Relaxed crystal structures

InGaO3 (C2/m), relaxed in PBEsol:
{"group": "C2/m", "cell": {"a": 12.996, "b": 3.23, "c": 6.015, "beta": 101.83}, "sites": [["Ga", "4i", 0.0902, 0, 0.7931], ["In", "4i", 0.3465, 0, 0.6881], ["O", "4i", 0.1599, 0, 0.0902], ["O", "4i", 0.1712, 0, 0.569], ["O", "4i", 0.484, 0, 0.2526]]}

KInMo3O8 (P63mc), relaxed in r2SCAN:
{"group": "P6_3mc", "cell": {"a": 5.973, "c": 13.535}, "sites": [["K", "2b", "2/3", "1/3", 0.245], ["In", "2a", 0, 0, 0.9942], ["Mo", "6c", 0.4802, 0.5198, 0.0055], ["O", "2b", "1/3", "2/3", 0.1086], ["O", "2b", "2/3", "1/3", 0.9358], ["O", "6c", 0.1772, 0.8228, 0.9135], ["O", "6c", 0.8263, 0.1737, 0.0774]]}

KGaMo3O8 (P63mc), relaxed in r2SCAN:
{"group": "P6_3mc", "cell": {"a": 5.833, "c": 13.458}, "sites": [["K", "2b", "2/3", "1/3", 0.245], ["Ga", "2a", 0, 0, 0.997], ["Mo", "6c", 0.4808, 0.5192, 0.0036], ["O", "2b", "1/3", "2/3", 0.1072], ["O", "2b", "2/3", "1/3", 0.9335], ["O", "6c", 0.1653, 0.8347, 0.9148], ["O", "6c", 0.836, 0.164, 0.075]]}

KMo2O4 (P-1), relaxed in r2SCAN:
{"group": "P-1", "cell": {"a": 5.779, "b": 4.949, "c": 6.837, "alpha": 82.4, "beta": 77.52, "gamma": 89.77}, "sites": [["K", "2i", 0.7463, 0.6449, 0.5061], ["Mo", "2i", 0.1179, 0.2065, 0.0097], ["Mo", "2i", 0.629, 0.2047, 0.0096], ["O", "2i", 0.8216, 0.0503, 0.2142], ["O", "2i", 0.3234, 0.0519, 0.2084], ["O", "2i", 0.0831, 0.5559, 0.1627], ["O", "2i", 0.5875, 0.5617, 0.1533]]}

RbMo2O4 (P-1), relaxed in r2SCAN:
{"group": "P-1", "cell": {"a": 5.793, "b": 4.96, "c": 7.168, "alpha": 82.62, "beta": 77.89, "gamma": 89.76}, "sites": [["Rb", "2i", 0.7465, 0.6565, 0.5065], ["Mo", "2i", 0.1182, 0.2068, 0.0086], ["Mo", "2i", 0.6291, 0.205, 0.0094], ["O", "2i", 0.8237, 0.054, 0.2039], ["O", "2i", 0.3249, 0.0512, 0.1981], ["O", "2i", 0.085, 0.5568, 0.1538], ["O", "2i", 0.5889, 0.5634, 0.145]]}

RbMo3O6 (P21/m), relaxed in r2SCAN:
{"group": "P2_1/m", "cell": {"a": 4.953, "b": 8.662, "c": 7.276, "beta": 104.21}, "sites": [["Rb", "2e", 0.163, 0.25, 0.4917], ["Mo", "2e", 0.7057, 0.25, 0.9921], ["Mo", "4f", 0.2939, 0.0829, 0.0081], ["O", "2e", 0.0383, 0.25, 0.8587], ["O", "2e", 0.4754, 0.25, 0.1963], ["O", "4f", 0.0378, 0.5832, 0.8572], ["O", "4f", 0.4748, 0.5834, 0.196]]}

RbInMo8O16 (P-1), relaxed in r2SCAN:
{"group": "P-1", "cell": {"a": 5.743, "b": 4.963, "c": 12.919, "alpha": 90.69, "beta": 103.78, "gamma": 89.82}, "sites": [["In", "1a", 0, 0, 0], ["Rb", "1b", 0, 0, 0.5], ["Mo", "2i", 0.0998, 0.6797, 0.2243], ["Mo", "2i", 0.8531, 0.2633, 0.2156], ["Mo", "2i", 0.6165, 0.6791, 0.2192], ["Mo", "2i", 0.3579, 0.2684, 0.2161], ["O", "2i", 0.9133, 0.5568, 0.3318], ["O", "2i", 0.0476, 0.3606, 0.1074], ["O", "2i", 0.4188, 0.5783, 0.3249], ["O", "2i", 0.5475, 0.3641, 0.1095], ["O", "2i", 0.1479, 0.0583, 0.2988], ["O", "2i", 0.8218, 0.8872, 0.1249], ["O", "2i", 0.6506, 0.0599, 0.2969], ["O", "2i", 0.3004, 0.8833, 0.1324]]}

InMo2O4 (P-1), relaxed in r2SCAN:
{"group": "P-1", "cell": {"a": 5.733, "b": 4.951, "c": 7.454, "alpha": 86.67, "beta": 79.36, "gamma": 89.6}, "sites": [["In", "2i", 0.7676, 0.6438, 0.4132], ["Mo", "2i", 0.1164, 0.2059, 0.0169], ["Mo", "2i", 0.6294, 0.2047, 0.0082], ["O", "2i", 0.8262, 0.0561, 0.1968], ["O", "2i", 0.335, 0.0754, 0.1896], ["O", "2i", 0.0827, 0.5738, 0.148], ["O", "2i", 0.5998, 0.5777, 0.135]]}

KMo3O6 (P-1), relaxed in r2SCAN:
{"group": "P-1", "cell": {"a": 8.656, "b": 5.726, "c": 7.194, "alpha": 72.55, "beta": 90.2, "gamma": 59.78}, "sites": [["K", "2i", 0.2249, 0.5839, 0.5093], ["Mo", "2i", 0.0134, 0.2066, 0.0063], ["Mo", "2i", 0.6839, 0.206, 0.0079], ["Mo", "2i", 0.3489, 0.1987, 0.0152], ["O", "2i", 0.9206, -0.0076, 0.2072], ["O", "2i", 0.2513, -0.0116, 0.2072], ["O", "2i", 0.59, -0.0122, 0.2034], ["O", "2i", 0.9098, 0.5148, 0.1469], ["O", "2i", 0.2468, 0.5105, 0.1541], ["O", "2i", 0.5795, 0.5187, 0.1446]]}

RbMo2O4 (C2/c), relaxed in r2SCAN:
{"group": "C2/c", "cell": {"a": 10.024, "b": 5.746, "c": 14.298, "beta": 104.89}, "sites": [["Rb", "8f", 0.3423, 0.0137, 0.2538], ["Mo", "8f", 0.27, 0.4711, 0.0065], ["Mo", "8f", 0.0073, 0.2172, 0.0029], ["O", "8f", 0.199, 0.2577, 0.098], ["O", "8f", 0.4573, 0.503, 0.104], ["O", "8f", 0.1983, 0.755, 0.0783], ["O", "8f", 0.438, 0.0024, 0.0714]]}

KMo2O4 (C2/c), relaxed in r2SCAN:
{"group": "C2/c", "cell": {"a": 9.999, "b": 5.731, "c": 13.648, "beta": 105.01}, "sites": [["K", "8f", 0.3455, 0.0137, 0.2533], ["Mo", "8f", 0.2698, 0.4711, 0.0068], ["Mo", "8f", 0.0075, 0.217, 0.0031], ["O", "8f", 0.1997, 0.2575, 0.1033], ["O", "8f", 0.4573, 0.5029, 0.1087], ["O", "8f", 0.1986, 0.7548, 0.0825], ["O", "8f", 0.4387, 0.0022, 0.0755]]}

RbMo2O4 (P21/m), relaxed in r2SCAN:
{"group": "P2_1/m", "cell": {"a": 5.789, "b": 13.881, "c": 4.958, "beta": 90.21}, "sites": [["Rb", "2e", 0.874, 0.25, 0.2424], ["Rb", "2e", 0.3735, 0.25, 0.5636], ["Mo", "4f", 0.1313, 0.0051, 0.7933], ["Mo", "4f", 0.6207, 0.0041, 0.7914], ["O", "4f", 0.8756, 0.0987, 0.9015], ["O", "4f", 0.3775, 0.1026, 0.9193], ["O", "4f", 0.1257, 0.073, 0.4106], ["O", "4f", 0.6258, 0.0768, 0.4144]]}
